Relaxed structures: P-421c Pd4Se(001) on Pm-3n W(100)

1 cell of Pd4Se(001) on 1 of W(100), with [100] along [010]; the film is strained by −4.2% and −4.2% in the plane and +7.0% along its normal. The learned potential PET-MAD placed the film on the substrate, for up to three pairs of terminations. DFT then relaxed up to 6 Å on each side of the interface, with the rest of the substrate held and the rest of the film rigid, and the same atoms of each slab alone.

The interface (20 Pd, 5 Se and 20 W atoms), relaxed in r2SCAN+rVV10:
45
Lattice="5.037 0 0 0 5.037 0 0 0 40.32" pbc="T T F"
W 5.032 2.516 6.684
W 0.002 0 7.647
W 2.521 1.248 7.887
W 2.522 3.786 7.888
W 0 2.517 9.063
W 1.252 0 10.313
W 2.519 2.519 10.335
W 3.79 5.035 10.314
W 0.001 2.517 11.6
W 0 0 12.84
W 2.519 1.259 12.84
W 2.519 3.778 12.84
W 0.003 2.521 14.126
W 1.261 0.006 15.354
W 3.787 0.004 15.351
W 2.52 2.523 15.353
W 0.005 2.526 16.675
W 4.993 0.014 17.834
W 2.517 1.269 17.84
W 2.526 3.786 17.819
Pd 4.957 2.598 19.258
Pd 1.34 4.972 19.966
Pd 3.831 0.118 20.212
Pd 2.515 2.58 20.416
Se 0.533 1.657 21.627
Pd 4.475 3.633 22.459
Pd 1.932 4.899 22.605
Pd 2.003 2.386 23.604
Pd 4.43 1.077 23.746
Se 3.256 4.182 24.622
Pd 1.44 0.425 25.56
Pd 0.124 3.057 25.564
Pd 3.958 0.53 26.719
Pd 2.637 2.946 26.722
Se 0.779 1.737 27.66
Pd 4.61 3.6 28.597
Pd 1.987 4.913 28.596
Pd 4.521 1.087 29.74
Pd 2.073 2.387 29.74
Se 3.292 4.26 30.663
Pd 1.457 0.412 31.691
Pd 0.093 3.064 31.689
Pd 3.958 0.562 32.679
Pd 2.626 2.916 32.675
Se 0.775 1.737 33.684

The strained slab of P-421c Pd4Se(001) alone (20 Pd and 5 Se atoms), relaxed in r2SCAN+rVV10:
25
Lattice="5.037 0 0 0 5.037 0 0 0 28" pbc="T T F"
Pd 1.608 0.434 6.955
Pd 0.16 3.182 6.955
Pd 4.058 0.557 7.964
Pd 2.748 3.06 7.964
Se 0.885 1.807 8.791
Pd 4.714 3.668 9.833
Pd 2.094 4.986 9.834
Pd 4.631 1.161 10.989
Pd 2.177 2.457 10.987
Se 3.407 4.324 11.903
Pd 1.547 0.492 12.857
Pd 0.231 3.125 12.861
Pd 4.065 0.598 14.016
Pd 2.744 3.014 14.018
Se 0.886 1.804 14.957
Pd 4.717 3.668 15.893
Pd 2.095 4.98 15.892
Pd 4.628 1.155 17.037
Pd 2.18 2.454 17.037
Se 3.399 4.327 17.959
Pd 1.564 0.48 18.988
Pd 0.2 3.132 18.985
Pd 4.065 0.63 19.976
Pd 2.733 2.983 19.971
Se 0.882 1.804 20.98

The interface (20 Pd, 5 Se and 20 W atoms), relaxed in r2SCAN+rVV10:
45
Lattice="5.037 0 0 0 5.037 0 0 0 40.32" pbc="T T F"
W 2.52 2.518 6.984
W 3.787 0.003 7.105
W 1.271 5.031 7.108
W 0 2.517 7.968
W 0.002 0 9.442
W 2.518 1.267 9.436
W 2.521 3.767 9.436
W 0.001 2.519 10.609
W 1.259 0 11.911
W 3.778 0 11.911
W 2.519 2.519 11.911
W 0.001 2.523 13.156
W 0 0.01 14.422
W 2.52 1.273 14.441
W 2.519 3.781 14.442
W 0.005 2.536 15.692
W 1.261 0.022 16.908
W 3.795 0.027 16.91
W 2.516 2.516 16.997
W 0.009 2.575 18.177
Pd 2.599 3.924 19.194
Pd 0.056 0.106 19.363
Pd 2.663 1.401 19.445
Pd 0.374 2.613 20.704
Se 1.451 4.891 21.443
Pd 2.996 3.058 21.857
Pd 4.172 0.588 22.152
Pd 0.472 3.485 23.365
Pd 1.721 1.062 23.523
Se 3.685 2.235 24.263
Pd 4.793 0.318 25.262
Pd 2.389 4.039 25.266
Pd 2.278 1.516 26.424
Pd 4.899 2.836 26.421
Se 1.068 4.694 27.362
Pd 4.244 0.866 28.298
Pd 2.932 3.488 28.298
Pd 1.718 0.951 29.442
Pd 0.418 3.399 29.442
Se 3.591 2.171 30.364
Pd 4.781 0.335 31.393
Pd 2.396 4.008 31.391
Pd 2.247 1.504 32.377
Pd 4.931 2.837 32.381
Se 1.069 4.69 33.386

The interface (20 Pd, 5 Se and 20 W atoms), relaxed in r2SCAN+rVV10:
45
Lattice="5.037 0 0 0 5.037 0 0 0 40.32" pbc="T T F"
W 5.032 2.516 6.877
W 0.002 0 7.841
W 2.521 1.248 8.081
W 2.522 3.786 8.081
W 0 2.517 9.257
W 1.252 0 10.507
W 2.519 2.519 10.528
W 3.79 5.035 10.507
W 0.001 2.517 11.793
W 0 0 13.033
W 2.519 1.259 13.033
W 2.519 3.778 13.033
W 5.033 2.519 14.313
W 2.508 2.521 15.541
W 1.247 5.034 15.548
W 3.774 0.003 15.553
W 5.03 2.508 16.85
W 2.476 1.266 17.983
W 2.478 3.779 17.985
W 4.994 5.028 18.102
Pd 4.696 2.476 19.411
Pd 3.311 0.052 20.282
Se 0.911 4.549 20.452
Pd 2.275 2.502 20.568
Pd 0.146 1.321 21.877
Pd 4.497 3.759 22.415
Pd 2.082 4.843 22.996
Se 3.091 1.993 23.343
Pd 1.024 2.751 24.507
Pd 4.644 0.407 24.561
Pd 2.186 0.28 25.676
Pd 3.499 2.911 25.673
Se 0.323 4.115 26.614
Pd 4.161 0.939 27.556
Pd 1.529 2.255 27.552
Pd 3.89 3.445 28.555
Pd 1.546 4.827 28.811
Se 3.015 1.561 29.842
Pd 0.779 2.298 30.205
Pd 4.481 4.936 30.705
Pd 1.879 4.325 31.582
Pd 3.829 2.581 32.067
Pd 1.269 1.511 32.88
Pd 3.74 0.199 33.307
Se 0.579 3.747 33.51

The strained slab of P-421c Pd4Se(001) alone (20 Pd and 5 Se atoms), relaxed in r2SCAN+rVV10:
25
Lattice="5.037 0 0 0 5.037 0 0 0 26.88" pbc="T T F"
Se 4.995 4.003 6.498
Pd 1.457 0.834 6.807
Pd 2.758 3.284 7.225
Pd 3.825 0.668 8.037
Pd 0.466 2.697 8.431
Pd 1.095 0.048 9.402
Pd 3.499 3.724 9.891
Se 2.797 1.476 10.242
Pd 0.962 2.906 11.243
Pd 4.644 0.557 11.556
Pd 2.129 0.268 12.541
Pd 3.442 2.898 12.537
Se 0.265 4.103 13.479
Pd 4.104 0.927 14.421
Pd 1.472 2.243 14.417
Pd 3.833 3.432 15.42
Pd 1.489 4.815 15.675
Se 2.958 1.548 16.707
Pd 0.722 2.286 17.07
Pd 4.423 4.924 17.57
Pd 1.821 4.312 18.447
Pd 3.772 2.568 18.931
Pd 1.212 1.498 19.745
Pd 3.683 0.186 20.172
Se 0.522 3.735 20.375
